Relaxed structures from a DFT study of Sn on Si's site in free-standing monolayer WSi2N4

They can include metastable forms and reference structures, such as a clean host or a free molecule. Learned potentials proposed many of the starting structures, and made any amorphous part.

A slab (N144Si71SnW36, charge -1, net moment 1 μB), relaxed in HSE06:
252
Lattice="17.3367 0 0 -8.6683 15.014 0 0 0 23" pbc="T T F"
N 4.332 0.835 7.95
N 7.222 0.835 7.944
N 10.114 0.835 7.944
N 5.777 3.336 7.945
N 8.668 3.337 7.94
N 11.56 3.336 7.946
N 1.444 5.837 7.95
N 4.333 5.837 7.945
N 7.223 5.839 7.938
N 10.113 5.838 7.938
N 13.003 5.837 7.945
N -2.889 8.34 7.944
N 0 8.339 7.946
N 2.889 8.34 7.944
N 5.779 8.341 7.94
N 8.668 8.342 7.938
N 11.558 8.341 7.94
N -4.335 10.844 7.943
N -1.445 10.843 7.944
N 1.445 10.843 7.944
N 4.335 10.845 7.944
N 7.224 10.846 7.945
N 10.112 10.845 7.945
N -5.78 13.347 7.95
N -2.891 13.347 7.946
N 0 13.346 7.944
N 2.891 13.347 7.947
N 1.445 0.834 7.953
N 13.004 0.835 7.951
N 15.891 0.834 7.954
N 0 3.337 7.954
N 2.887 3.335 7.954
N 14.449 3.335 7.955
N -1.444 5.837 7.95
N 5.78 13.348 7.951
N 8.668 13.348 7.954
Si 5.778 1.668 8.448
Si 8.668 1.669 8.443
Si 11.559 1.668 8.449
Si 7.223 4.171 8.442
Si 10.113 4.171 8.442
Si -2.889 6.672 8.448
Si 2.889 6.672 8.448
Si 5.779 6.672 8.442
Si 8.668 6.673 8.44
Si 11.558 6.672 8.442
Si -4.335 9.175 8.443
Si -1.445 9.175 8.446
Si 1.445 9.175 8.446
Si 4.334 9.175 8.443
Si 7.224 9.176 8.442
Si 10.112 9.176 8.442
Si -5.78 11.679 8.448
Si -2.89 11.678 8.446
Si 0 11.678 8.446
Si 2.89 11.678 8.447
Si 5.779 11.679 8.448
Si -1.445 14.18 8.446
Si 1.445 14.18 8.447
Si 0 1.668 8.452
Si 2.889 1.668 8.457
Si 14.448 1.668 8.458
Si -1.444 4.17 8.458
Si 1.444 4.17 8.457
Si 4.333 4.17 8.451
Si 13.004 4.17 8.452
Si 0 6.672 8.452
Si 8.668 11.679 8.451
Si -7.224 14.181 8.457
Si -4.335 14.181 8.452
Si 4.335 14.181 8.453
Si 7.223 14.181 8.458
N 0.001 1.669 10.18
N 2.889 1.668 10.188
N 5.777 1.667 10.178
N 8.67 1.669 10.172
N 11.558 1.67 10.178
N 14.446 1.665 10.189
N -1.446 4.173 10.188
N 1.444 4.171 10.188
N 4.333 4.17 10.181
N 7.221 4.173 10.172
N 10.114 4.17 10.172
N 13.006 4.17 10.182
N -2.889 6.669 10.178
N 0.001 6.672 10.182
N 2.887 6.671 10.178
N 5.779 6.67 10.171
N 8.67 6.674 10.169
N 11.555 6.672 10.172
N -4.333 9.176 10.172
N -1.446 9.175 10.176
N 1.444 9.173 10.176
N 4.336 9.176 10.172
N 7.223 9.176 10.171
N 10.111 9.174 10.171
N -5.782 11.68 10.177
N -2.89 11.676 10.175
N 0.001 11.679 10.175
N 2.888 11.679 10.176
N 5.78 11.677 10.178
N 8.67 11.682 10.181
N -7.222 14.178 10.188
N -4.335 14.182 10.182
N -1.447 14.181 10.176
N 1.445 14.178 10.176
N 4.337 14.182 10.183
N 7.22 14.181 10.189
W 0 -0.001 11.425
W 2.891 -0.001 11.43
W 5.78 0 11.418
W 8.668 0.001 11.415
W 11.556 0.001 11.419
W 14.446 -0.001 11.432
W -1.446 2.503 11.425
W 1.446 2.503 11.424
W 4.335 2.502 11.425
W 7.225 2.504 11.412
W 10.112 2.504 11.412
W 13.002 2.502 11.426
W -2.89 5.005 11.426
W 0 5.006 11.431
W 2.89 5.005 11.425
W 5.779 5.005 11.415
W 8.668 5.006 11.411
W 11.557 5.005 11.415
W -1.446 7.508 11.418
W 1.446 7.508 11.418
W 4.336 7.507 11.411
W 7.224 7.507 11.411
W 10.112 7.506 11.411
W 13 7.507 11.411
W -2.89 10.009 11.414
W 0 10.01 11.416
W 2.89 10.009 11.414
W 5.78 10.007 11.411
W 8.668 10.009 11.414
W 11.556 10.007 11.411
W -7.223 12.511 11.425
W -4.334 12.51 11.418
W -1.445 12.512 11.416
W 1.444 12.512 11.416
W 4.334 12.51 11.419
W 7.223 12.511 11.425
N 0.002 1.669 12.614
N 2.887 1.665 12.681
N 5.789 1.669 12.655
N 8.67 1.672 12.652
N 11.546 1.672 12.656
N 14.448 1.663 12.682
N -1.443 4.173 12.682
N 1.441 4.17 12.681
N 4.339 4.173 12.662
N 7.224 4.173 12.653
N 10.111 4.171 12.653
N 13 4.174 12.662
N -2.897 6.679 12.655
N 0.002 6.681 12.664
N 2.895 6.681 12.655
N 5.781 6.672 12.652
N 8.67 6.674 12.652
N 11.553 6.675 12.653
N -4.335 9.175 12.651
N -1.448 9.178 12.657
N 1.446 9.175 12.657
N 4.338 9.175 12.651
N 7.223 9.174 12.652
N 10.112 9.171 12.652
N -5.778 11.668 12.655
N -2.889 11.674 12.657
N 0.001 11.679 12.657
N 2.887 11.676 12.657
N 5.776 11.666 12.655
N 8.67 11.675 12.661
N -7.22 14.181 12.681
N -4.327 14.178 12.663
N -1.444 14.181 12.657
N 1.442 14.178 12.657
N 4.33 14.178 12.664
N 7.219 14.183 12.682
Si 2.962 1.652 14.413
Si 5.811 1.669 14.383
Si 8.668 1.671 14.381
Si 11.526 1.669 14.383
Si 14.375 1.652 14.414
Si -1.467 4.24 14.414
Si 1.467 4.241 14.413
Si 4.34 4.174 14.391
Si 7.227 4.174 14.382
Si 10.11 4.174 14.382
Si 12.996 4.174 14.391
Si -2.906 6.7 14.383
Si 0 6.7 14.394
Si 2.906 6.7 14.383
Si 5.783 6.674 14.382
Si 8.668 6.673 14.381
Si 11.553 6.674 14.382
Si -4.336 9.174 14.38
Si -1.446 9.183 14.386
Si 1.446 9.183 14.387
Si 4.336 9.174 14.38
Si 7.225 9.171 14.382
Si 10.111 9.171 14.381
Si -5.764 11.649 14.382
Si 5.764 11.65 14.383
Si -2.884 11.672 14.386
Si 0 11.678 14.387
Si 2.883 11.672 14.387
Si 8.668 11.671 14.391
Si -7.173 14.125 14.413
Si 7.173 14.126 14.414
Si -4.311 14.166 14.394
Si -1.437 14.177 14.387
Si 1.437 14.177 14.387
Si 4.311 14.166 14.395
Sn 0.001 1.668 14.627
N 4.4 0.822 14.895
N 7.241 0.831 14.889
N 10.096 0.831 14.889
N 12.937 0.822 14.896
N 2.894 3.339 14.901
N 5.787 3.338 14.887
N 8.668 3.338 14.884
N 11.55 3.338 14.888
N 14.443 3.338 14.902
N 4.34 5.845 14.887
N 7.226 5.84 14.885
N 10.11 5.84 14.885
N 12.997 5.845 14.887
N -1.467 5.901 14.895
N 1.467 5.901 14.895
N 5.78 8.34 14.884
N 8.668 8.338 14.885
N 11.556 8.34 14.884
N -2.896 8.357 14.888
N 0 8.361 14.893
N 2.895 8.357 14.889
N -4.323 10.83 14.888
N -1.442 10.845 14.89
N 1.441 10.845 14.891
N 4.323 10.83 14.889
N 7.221 10.836 14.887
N 10.115 10.835 14.887
N -5.736 13.295 14.895
N -2.872 13.335 14.893
N 0 13.342 14.891
N 2.872 13.336 14.894
N 5.736 13.295 14.896
N 8.668 13.342 14.901
N 1.675 0.701 15.061
N 15.662 0.702 15.062
N 0 3.602 15.061

A slab (N144Si71SnW36), relaxed in rev-vdW-DF2:
252
Lattice="17.4433 0 0 -8.7216 15.1063 0 0 0 23" pbc="T T F"
N 1.458 0.837 7.306
N 4.36 0.84 7.32
N 7.267 0.84 7.314
N 10.176 0.84 7.314
N 13.083 0.84 7.32
N 15.985 0.837 7.306
N 0 3.363 7.306
N 2.905 3.356 7.324
N 5.812 3.357 7.318
N 8.722 3.358 7.313
N 11.631 3.357 7.318
N 14.539 3.355 7.324
N -1.453 5.874 7.321
N 1.454 5.874 7.32
N 4.36 5.873 7.318
N 7.268 5.875 7.311
N 10.176 5.875 7.311
N 13.084 5.873 7.318
N -2.907 8.391 7.314
N 0 8.392 7.314
N 2.907 8.391 7.314
N 5.815 8.392 7.313
N 8.722 8.393 7.311
N 11.628 8.392 7.313
N -4.362 10.911 7.314
N -1.454 10.91 7.312
N 1.454 10.91 7.312
N 4.362 10.911 7.314
N 7.269 10.912 7.318
N 10.174 10.912 7.318
N -5.815 13.429 7.32
N -2.908 13.428 7.314
N 0 13.428 7.312
N 2.908 13.428 7.314
N 5.815 13.428 7.32
N 8.722 13.431 7.324
Si 0 1.679 7.787
Si 2.905 1.677 7.821
Si 5.813 1.679 7.814
Si 8.722 1.679 7.809
Si 11.63 1.678 7.814
Si 14.538 1.677 7.821
Si -1.451 4.195 7.821
Si 1.451 4.195 7.821
Si 4.358 4.195 7.818
Si 7.267 4.197 7.81
Si 10.176 4.197 7.81
Si 13.085 4.195 7.818
Si -2.907 6.713 7.814
Si 0 6.714 7.815
Si 2.907 6.713 7.814
Si 5.814 6.713 7.81
Si 8.722 6.714 7.808
Si 11.629 6.713 7.81
Si -4.361 9.231 7.809
Si -1.453 9.231 7.81
Si 1.453 9.231 7.81
Si 4.361 9.231 7.809
Si 7.269 9.232 7.81
Si 10.175 9.232 7.81
Si -2.907 11.75 7.81
Si 0 11.749 7.809
Si 2.907 11.75 7.81
Si -5.815 11.75 7.814
Si 5.815 11.75 7.814
Si 8.722 11.753 7.818
Si -7.268 14.27 7.821
Si -4.361 14.267 7.815
Si -1.454 14.267 7.81
Si 1.454 14.267 7.81
Si 4.361 14.267 7.815
Si 7.268 14.27 7.821
N 0 1.679 9.521
N 2.909 1.673 9.567
N 5.814 1.677 9.559
N 8.722 1.678 9.552
N 11.629 1.677 9.559
N 14.535 1.673 9.567
N -1.45 4.2 9.567
N 1.45 4.2 9.567
N 4.355 4.193 9.563
N 7.267 4.197 9.553
N 10.177 4.197 9.553
N 13.088 4.193 9.563
N -2.906 6.714 9.559
N 0 6.719 9.559
N 2.906 6.714 9.559
N 5.814 6.712 9.553
N 8.722 6.714 9.552
N 11.629 6.712 9.553
N -4.36 9.232 9.552
N -1.453 9.234 9.553
N 1.453 9.234 9.553
N 4.36 9.232 9.552
N 7.269 9.233 9.553
N 10.174 9.232 9.553
N -2.905 11.749 9.553
N 0 11.749 9.553
N 2.905 11.749 9.553
N -5.813 11.751 9.558
N 5.813 11.751 9.558
N 8.722 11.756 9.563
N -7.263 14.268 9.567
N -4.356 14.265 9.559
N -1.452 14.265 9.553
N 1.452 14.265 9.553
N 4.356 14.265 9.559
N 7.263 14.268 9.567
W 0 0.021 10.816
W -1.435 2.507 10.816
W 1.435 2.507 10.816
W 4.36 2.51 10.813
W 7.27 2.518 10.802
W 10.173 2.518 10.802
W 13.083 2.51 10.813
W -2.9 5.038 10.813
W 0 5.044 10.814
W 2.9 5.038 10.813
W 5.81 5.033 10.806
W 8.722 5.035 10.803
W 11.633 5.033 10.806
W -4.362 7.555 10.802
W -1.453 7.558 10.807
W 1.453 7.558 10.807
W 4.362 7.555 10.802
W 7.268 7.553 10.803
W 10.175 7.553 10.803
W -5.814 10.069 10.802
W -2.906 10.072 10.804
W 0 10.073 10.806
W 2.906 10.072 10.804
W 5.814 10.069 10.802
W 8.722 10.076 10.806
W -7.262 12.593 10.813
W -4.357 12.586 10.807
W -1.452 12.588 10.806
W 1.452 12.588 10.806
W 4.357 12.586 10.807
W 7.262 12.593 10.813
W -5.807 15.102 10.814
W -2.903 15.104 10.807
W 0 15.105 10.804
W 2.903 15.104 10.807
W 5.807 15.102 10.814
N 0 1.679 11.944
N 5.823 1.679 12.05
N 11.62 1.679 12.05
N -2.912 6.721 12.05
N 2.912 6.721 12.05
N -5.811 11.742 12.05
N 5.81 11.742 12.05
N 2.904 1.669 12.062
N 8.722 1.68 12.052
N 14.539 1.669 12.062
N -1.444 4.198 12.062
N 1.444 4.198 12.062
N 4.356 4.194 12.058
N 7.268 4.196 12.053
N 10.175 4.196 12.053
N 13.087 4.194 12.058
N 0 6.724 12.057
N 5.815 6.714 12.053
N 8.722 6.714 12.053
N 11.628 6.714 12.053
N -4.362 9.231 12.052
N -1.454 9.235 12.057
N 1.454 9.235 12.057
N 4.362 9.231 12.052
N 7.268 9.231 12.053
N 10.175 9.231 12.053
N -2.904 11.747 12.057
N 0 11.749 12.057
N 2.904 11.747 12.057
N 8.722 11.754 12.057
N -7.261 14.275 12.062
N -4.352 14.262 12.057
N -1.451 14.266 12.057
N 1.451 14.266 12.057
N 4.352 14.262 12.057
N 7.261 14.275 12.062
Si 2.874 1.659 13.829
Si 5.816 1.678 13.799
Si 8.722 1.679 13.799
Si 11.627 1.678 13.799
Si 14.569 1.659 13.83
Si -1.42 4.177 13.83
Si 1.42 4.178 13.829
Si 4.346 4.188 13.809
Si 7.265 4.196 13.8
Si 10.178 4.196 13.8
Si 13.097 4.188 13.809
Si -2.907 6.716 13.799
Si 0 6.707 13.811
Si 2.907 6.716 13.799
Si 5.813 6.712 13.8
Si 8.722 6.714 13.799
Si 11.63 6.712 13.8
Si -4.361 9.231 13.799
Si -1.453 9.231 13.804
Si 1.453 9.231 13.804
Si 4.361 9.231 13.799
Si 7.269 9.234 13.8
Si 10.174 9.234 13.8
Si -5.813 11.748 13.799
Si 0 11.749 13.804
Si 5.813 11.748 13.799
Si -2.908 11.75 13.804
Si 2.908 11.75 13.804
Si 8.722 11.766 13.808
Si -7.267 14.306 13.83
Si -4.366 14.271 13.812
Si -1.455 14.267 13.804
Si 1.455 14.268 13.804
Si 4.366 14.27 13.812
Si 7.267 14.306 13.829
N 4.383 0.843 14.283
N 7.273 0.841 14.292
N 10.17 0.841 14.292
N 13.06 0.843 14.283
N 2.902 3.354 14.303
N 5.815 3.359 14.291
N 8.722 3.359 14.292
N 11.629 3.358 14.291
N 14.541 3.354 14.303
N -1.468 5.892 14.283
N 1.468 5.892 14.283
N 4.362 5.874 14.291
N 7.269 5.875 14.293
N 10.174 5.875 14.293
N 13.081 5.874 14.291
N -2.911 8.396 14.292
N 0 8.396 14.297
N 2.911 8.396 14.292
N 5.816 8.392 14.291
N 8.722 8.391 14.293
N 11.627 8.392 14.291
N -4.36 10.905 14.292
N -1.453 10.91 14.297
N 1.453 10.91 14.297
N 4.359 10.905 14.292
N 7.269 10.909 14.291
N 10.174 10.909 14.291
N -5.807 13.407 14.283
N -2.904 13.426 14.297
N 0 13.428 14.297
N 2.904 13.426 14.297
N 5.806 13.406 14.283
N 8.722 13.434 14.302
N 1.563 0.776 14.424
N 15.88 0.776 14.425
N 0 3.484 14.425
Sn 0.001 1.679 15.694

A slab (N144Si71SnW36, charge -1, net moment 1 μB), relaxed in rev-vdW-DF2:
252
Lattice="17.4433 0 0 -8.7216 15.1063 0 0 0 23" pbc="T T F"
N 1.458 0.837 7.311
N 4.36 0.839 7.324
N 7.267 0.84 7.319
N 10.176 0.84 7.319
N 13.083 0.839 7.324
N 15.985 0.837 7.311
N 0 3.362 7.311
N 2.905 3.356 7.327
N 5.812 3.357 7.322
N 8.722 3.357 7.318
N 11.631 3.357 7.322
N 14.538 3.356 7.328
N -1.453 5.874 7.324
N 1.453 5.874 7.324
N 4.36 5.873 7.322
N 7.268 5.875 7.316
N 10.176 5.875 7.316
N 13.084 5.873 7.322
N -2.907 8.391 7.319
N 0 8.392 7.32
N 2.907 8.391 7.319
N 5.815 8.392 7.318
N 8.722 8.393 7.316
N 11.629 8.392 7.318
N -4.362 10.911 7.319
N -1.454 10.91 7.318
N 1.454 10.91 7.318
N 4.362 10.911 7.319
N 7.269 10.912 7.322
N 10.174 10.912 7.322
N -5.815 13.428 7.324
N -2.908 13.428 7.32
N 0 13.428 7.318
N 2.908 13.428 7.32
N 5.815 13.428 7.324
N 8.722 13.43 7.328
Si 0 1.679 7.804
Si 2.905 1.677 7.834
Si 5.813 1.678 7.827
Si 8.722 1.678 7.822
Si 11.631 1.678 7.827
Si 14.539 1.677 7.834
Si -1.451 4.195 7.834
Si 1.451 4.195 7.834
Si 4.358 4.194 7.83
Si 7.267 4.196 7.822
Si 10.176 4.196 7.822
Si 13.086 4.194 7.83
Si -2.906 6.713 7.827
Si 0 6.713 7.828
Si 2.906 6.713 7.827
Si 5.814 6.713 7.822
Si 8.722 6.714 7.82
Si 11.63 6.713 7.822
Si -4.361 9.232 7.822
Si -1.453 9.231 7.824
Si 1.453 9.231 7.823
Si 4.361 9.232 7.822
Si 7.269 9.233 7.822
Si 10.175 9.233 7.822
Si -2.907 11.75 7.824
Si 0 11.749 7.823
Si 2.907 11.75 7.823
Si -5.815 11.751 7.827
Si 5.815 11.751 7.827
Si 8.722 11.753 7.83
Si -7.268 14.27 7.834
Si -4.362 14.268 7.828
Si -1.454 14.267 7.824
Si 1.454 14.267 7.824
Si 4.362 14.268 7.828
Si 7.268 14.27 7.834
N 0 1.679 9.533
N 2.908 1.674 9.574
N 5.813 1.677 9.567
N 8.722 1.678 9.562
N 11.63 1.677 9.567
N 14.536 1.674 9.574
N -1.45 4.199 9.574
N 1.45 4.199 9.574
N 4.356 4.194 9.57
N 7.267 4.197 9.562
N 10.177 4.197 9.562
N 13.087 4.194 9.57
N -2.906 6.714 9.567
N 0 6.717 9.568
N 2.906 6.714 9.567
N 5.814 6.712 9.562
N 8.722 6.714 9.561
N 11.629 6.712 9.562
N -4.36 9.232 9.562
N -1.453 9.233 9.564
N 1.453 9.233 9.564
N 4.36 9.232 9.562
N 7.269 9.232 9.562
N 10.174 9.232 9.562
N -2.906 11.749 9.564
N 0 11.749 9.563
N 2.906 11.749 9.564
N -5.814 11.751 9.567
N 5.814 11.751 9.567
N 8.722 11.755 9.57
N -7.264 14.269 9.574
N -4.358 14.266 9.568
N -1.453 14.266 9.564
N 1.453 14.266 9.564
N 4.358 14.266 9.568
N 7.264 14.269 9.574
W 0 0.023 10.827
W 5.816 -0.001 10.819
W 8.722 -0.001 10.816
W 11.627 -0.001 10.819
W -1.434 2.506 10.827
W 1.434 2.506 10.827
W 4.358 2.513 10.824
W 7.269 2.518 10.814
W 10.174 2.518 10.814
W 13.085 2.513 10.824
W -2.902 5.036 10.824
W 0 5.04 10.827
W 2.902 5.036 10.824
W 5.811 5.034 10.817
W 8.722 5.036 10.814
W 11.632 5.033 10.817
W -4.362 7.554 10.814
W -1.453 7.555 10.818
W 1.454 7.555 10.818
W 4.362 7.554 10.814
W 7.268 7.553 10.814
W 10.175 7.553 10.814
W -5.814 10.07 10.814
W -2.907 10.071 10.816
W 0 10.072 10.817
W 2.907 10.071 10.816
W 5.814 10.07 10.814
W 8.722 10.075 10.817
W -7.265 12.593 10.824
W -4.359 12.588 10.819
W -1.453 12.588 10.817
W 1.453 12.588 10.817
W 4.359 12.588 10.818
W 7.265 12.593 10.824
W -5.811 15.104 10.827
W 5.811 15.104 10.827
N 0 1.679 11.975
N 2.903 1.671 12.079
N 5.822 1.68 12.065
N 8.722 1.68 12.066
N 11.621 1.68 12.065
N 14.541 1.671 12.079
N -1.445 4.196 12.079
N 1.445 4.196 12.079
N 4.358 4.195 12.072
N 7.269 4.197 12.066
N 10.175 4.197 12.066
N 13.085 4.194 12.072
N -2.912 6.72 12.065
N 0 6.722 12.072
N 2.912 6.72 12.065
N 5.815 6.714 12.066
N 8.722 6.714 12.066
N 11.628 6.714 12.066
N -4.362 9.231 12.066
N -1.454 9.234 12.07
N 1.454 9.234 12.07
N 4.362 9.231 12.066
N 7.268 9.231 12.066
N 10.175 9.231 12.066
N -5.812 11.742 12.065
N -2.905 11.748 12.07
N 0 11.749 12.07
N 2.905 11.748 12.07
N 5.812 11.742 12.065
N 8.722 11.753 12.072
N -7.264 14.275 12.079
N -4.354 14.263 12.072
N -1.451 14.266 12.07
N 1.451 14.266 12.07
N 4.354 14.263 12.072
N 7.264 14.275 12.079
Si 2.874 1.658 13.84
Si 5.816 1.677 13.81
Si 8.722 1.679 13.81
Si 11.628 1.677 13.81
Si 14.569 1.658 13.84
Si -1.42 4.178 13.84
Si 1.42 4.178 13.84
Si 4.346 4.188 13.82
Si 7.265 4.196 13.81
Si 10.178 4.196 13.81
Si 13.098 4.188 13.82
Si -2.907 6.716 13.81
Si 0 6.707 13.823
Si 2.907 6.716 13.81
Si 5.812 6.712 13.81
Si 8.722 6.714 13.809
Si 11.631 6.712 13.81
Si -4.361 9.232 13.809
Si -1.453 9.23 13.815
Si 1.453 9.23 13.815
Si 4.361 9.232 13.809
Si 7.269 9.235 13.81
Si 10.174 9.235 13.81
Si -5.813 11.749 13.81
Si 0 11.749 13.815
Si 5.813 11.749 13.81
Si -2.908 11.75 13.815
Si 2.908 11.75 13.815
Si 8.722 11.767 13.819
Si -7.267 14.306 13.84
Si -4.367 14.271 13.823
Si -1.455 14.268 13.815
Si 1.455 14.268 13.815
Si 4.367 14.271 13.823
Si 7.267 14.306 13.84
N 4.385 0.842 14.302
N 7.274 0.84 14.31
N 10.169 0.84 14.31
N 13.058 0.842 14.302
N 2.902 3.354 14.322
N 5.815 3.358 14.309
N 8.722 3.359 14.309
N 11.628 3.358 14.309
N 14.541 3.354 14.322
N -1.468 5.894 14.302
N 1.468 5.894 14.302
N 4.362 5.875 14.309
N 7.269 5.875 14.31
N 10.174 5.875 14.31
N 13.081 5.875 14.309
N -2.911 8.397 14.31
N 0 8.396 14.314
N 2.911 8.397 14.31
N 5.816 8.392 14.308
N 8.722 8.391 14.31
N 11.627 8.392 14.308
N -4.359 10.904 14.31
N -1.453 10.91 14.314
N 1.453 10.91 14.314
N 4.359 10.905 14.31
N 7.269 10.909 14.309
N 10.174 10.909 14.309
N -5.805 13.406 14.302
N -2.904 13.426 14.314
N 0 13.427 14.314
N 2.904 13.426 14.314
N 5.805 13.405 14.302
N 8.722 13.434 14.322
N 1.57 0.772 14.449
N 15.873 0.772 14.449
N 0 3.491 14.449
Sn 0.001 1.679 15.689

A slab (N144Si71SnW36, charge -2), relaxed in rev-vdW-DF2:
252
Lattice="17.4433 0 0 -8.7216 15.1063 0 0 0 23" pbc="T T F"
N 1.458 0.837 7.316
N 4.36 0.839 7.331
N 7.267 0.839 7.328
N 10.176 0.839 7.328
N 13.083 0.839 7.331
N 15.985 0.837 7.316
N 0 3.362 7.316
N 2.906 3.356 7.334
N 5.813 3.357 7.329
N 8.722 3.357 7.327
N 11.63 3.357 7.329
N 14.537 3.356 7.334
N -1.453 5.874 7.331
N 1.453 5.874 7.331
N 4.36 5.874 7.329
N 7.268 5.875 7.325
N 10.176 5.875 7.325
N 13.083 5.874 7.329
N -2.907 8.392 7.327
N 0 8.392 7.329
N 2.907 8.392 7.327
N 5.814 8.392 7.326
N 8.722 8.393 7.325
N 11.629 8.392 7.326
N -4.361 10.911 7.327
N -1.454 10.91 7.328
N 1.454 10.91 7.328
N 4.361 10.911 7.327
N 7.269 10.911 7.329
N 10.175 10.911 7.329
N -5.815 13.428 7.331
N -2.908 13.428 7.329
N 0 13.428 7.328
N 2.908 13.428 7.329
N 5.815 13.428 7.331
N 8.722 13.429 7.334
Si 0 1.679 7.82
Si 5.811 1.678 7.842
Si 8.722 1.678 7.837
Si 11.632 1.678 7.842
Si 4.357 4.194 7.845
Si 7.266 4.195 7.837
Si 10.177 4.195 7.837
Si 13.086 4.194 7.845
Si -2.905 6.711 7.842
Si 0 6.711 7.844
Si 2.905 6.711 7.842
Si 5.813 6.713 7.837
Si 8.722 6.714 7.835
Si 11.631 6.713 7.837
Si -4.36 9.232 7.837
Si -1.453 9.23 7.839
Si 1.453 9.23 7.839
Si 4.36 9.232 7.837
Si 7.268 9.234 7.837
Si 10.175 9.234 7.837
Si 0 11.749 7.839
Si -5.815 11.753 7.841
Si -2.908 11.75 7.839
Si 2.908 11.75 7.839
Si 5.815 11.753 7.842
Si 8.722 11.754 7.845
Si -4.364 14.269 7.844
Si -1.455 14.267 7.84
Si 1.455 14.267 7.84
Si 4.364 14.269 7.844
Si 2.903 1.677 7.852
Si 14.54 1.677 7.852
Si -1.451 4.193 7.852
Si 1.451 4.193 7.852
Si -7.269 14.271 7.852
Si 7.269 14.271 7.852
N 0 1.679 9.544
N 2.904 1.676 9.585
N 5.812 1.678 9.578
N 8.722 1.677 9.574
N 11.631 1.678 9.578
N 14.539 1.676 9.585
N -1.45 4.195 9.585
N 1.45 4.195 9.584
N 4.359 4.195 9.581
N 7.267 4.197 9.575
N 10.176 4.197 9.575
N 13.084 4.195 9.581
N -2.906 6.712 9.578
N 0 6.714 9.581
N 2.906 6.712 9.578
N 5.814 6.713 9.575
N 8.722 6.714 9.573
N 11.629 6.713 9.575
N -4.36 9.232 9.574
N -1.453 9.232 9.577
N 1.453 9.232 9.577
N 4.36 9.232 9.574
N 7.269 9.232 9.574
N 10.174 9.232 9.574
N -2.907 11.75 9.577
N 0 11.749 9.577
N 2.907 11.75 9.577
N -5.815 11.751 9.578
N 5.815 11.751 9.578
N 8.722 11.752 9.581
N -7.267 14.271 9.584
N -4.361 14.267 9.581
N -1.454 14.266 9.577
N 1.454 14.266 9.577
N 4.361 14.267 9.581
N 7.267 14.271 9.585
W 0 0.032 10.84
W 2.904 0.002 10.842
W 5.813 0 10.833
W 8.722 0 10.83
W 11.63 0 10.833
W 14.539 0.002 10.842
W -1.426 2.502 10.84
W 1.426 2.502 10.84
W 4.355 2.517 10.837
W 7.267 2.518 10.827
W 10.176 2.518 10.827
W 13.088 2.517 10.838
W -2.903 5.031 10.837
W 0 5.032 10.842
W 2.903 5.031 10.837
W 5.812 5.034 10.831
W 8.722 5.035 10.828
W 11.631 5.034 10.831
W -4.36 7.552 10.827
W -1.453 7.552 10.833
W 1.453 7.552 10.833
W 4.36 7.552 10.827
W 7.268 7.553 10.827
W 10.175 7.553 10.827
W -5.815 10.072 10.827
W -2.907 10.071 10.83
W 0 10.071 10.832
W 2.907 10.071 10.83
W 5.815 10.072 10.827
W 8.722 10.074 10.831
W -7.27 12.594 10.837
W -4.362 12.59 10.833
W -1.454 12.589 10.832
W 1.454 12.589 10.832
W 4.362 12.59 10.833
W 7.27 12.594 10.837
N 0 1.679 12.024
N 2.897 1.675 12.1
N 5.821 1.681 12.081
N 8.722 1.68 12.08
N 11.622 1.681 12.082
N 14.546 1.675 12.1
N -1.446 4.19 12.1
N 1.446 4.19 12.1
N 4.36 4.196 12.088
N 7.269 4.197 12.081
N 10.174 4.197 12.081
N 13.083 4.196 12.088
N -2.913 6.719 12.081
N 0 6.719 12.088
N 2.913 6.719 12.081
N 5.815 6.715 12.081
N 8.722 6.714 12.08
N 11.628 6.715 12.081
N -4.362 9.231 12.08
N -1.454 9.233 12.085
N 1.454 9.233 12.085
N 4.362 9.231 12.08
N 7.268 9.231 12.081
N 10.175 9.231 12.081
N -5.813 11.742 12.081
N -2.906 11.748 12.085
N 0 11.749 12.085
N 2.906 11.748 12.085
N 5.813 11.742 12.081
N 8.722 11.75 12.088
N -7.27 14.277 12.1
N -4.356 14.265 12.088
N -1.452 14.267 12.085
N 1.452 14.267 12.085
N 4.356 14.265 12.088
N 7.27 14.277 12.1
Si 5.814 1.676 13.823
Si 8.722 1.678 13.822
Si 11.629 1.676 13.823
Si 4.344 4.186 13.832
Si 7.264 4.195 13.822
Si 10.179 4.195 13.822
Si 13.099 4.187 13.832
Si -2.905 6.715 13.823
Si 0 6.705 13.836
Si 2.905 6.715 13.823
Si 5.811 6.711 13.822
Si 8.722 6.714 13.821
Si 11.632 6.711 13.822
Si -4.361 9.232 13.822
Si -1.453 9.23 13.827
Si 1.453 9.23 13.827
Si 4.36 9.232 13.822
Si 7.269 9.236 13.822
Si 10.174 9.236 13.822
Si 0 11.749 13.827
Si -5.813 11.751 13.823
Si -2.909 11.751 13.827
Si 2.909 11.75 13.827
Si 5.813 11.751 13.823
Si 8.722 11.769 13.832
Si -4.368 14.271 13.837
Si -1.455 14.268 13.827
Si 1.455 14.268 13.828
Si 4.368 14.271 13.837
Si 2.873 1.658 13.852
Si 14.57 1.658 13.853
Si -1.419 4.177 13.852
Si 1.419 4.177 13.852
Si -7.268 14.307 13.852
Si 7.268 14.307 13.852
N 4.387 0.841 14.323
N 7.275 0.84 14.329
N 10.168 0.84 14.329
N 13.056 0.842 14.324
N 2.903 3.355 14.344
N 5.816 3.359 14.328
N 8.722 3.359 14.327
N 11.628 3.359 14.328
N 14.541 3.355 14.344
N -1.468 5.896 14.323
N 1.468 5.896 14.323
N 4.363 5.875 14.328
N 7.269 5.875 14.327
N 10.174 5.875 14.327
N 13.08 5.875 14.328
N -2.911 8.398 14.329
N 0 8.397 14.333
N 2.911 8.398 14.329
N 5.816 8.392 14.326
N 8.722 8.391 14.327
N 11.627 8.392 14.326
N -4.358 10.904 14.329
N -1.453 10.91 14.332
N 1.453 10.91 14.332
N 4.358 10.904 14.329
N 7.269 10.908 14.328
N 10.174 10.908 14.328
N -5.803 13.404 14.323
N -2.903 13.425 14.333
N 0 13.427 14.332
N 2.903 13.425 14.333
N 5.803 13.404 14.324
N 8.722 13.433 14.344
N 1.582 0.765 14.484
N 15.862 0.765 14.484
N 0 3.505 14.484
Sn 0 1.679 15.684
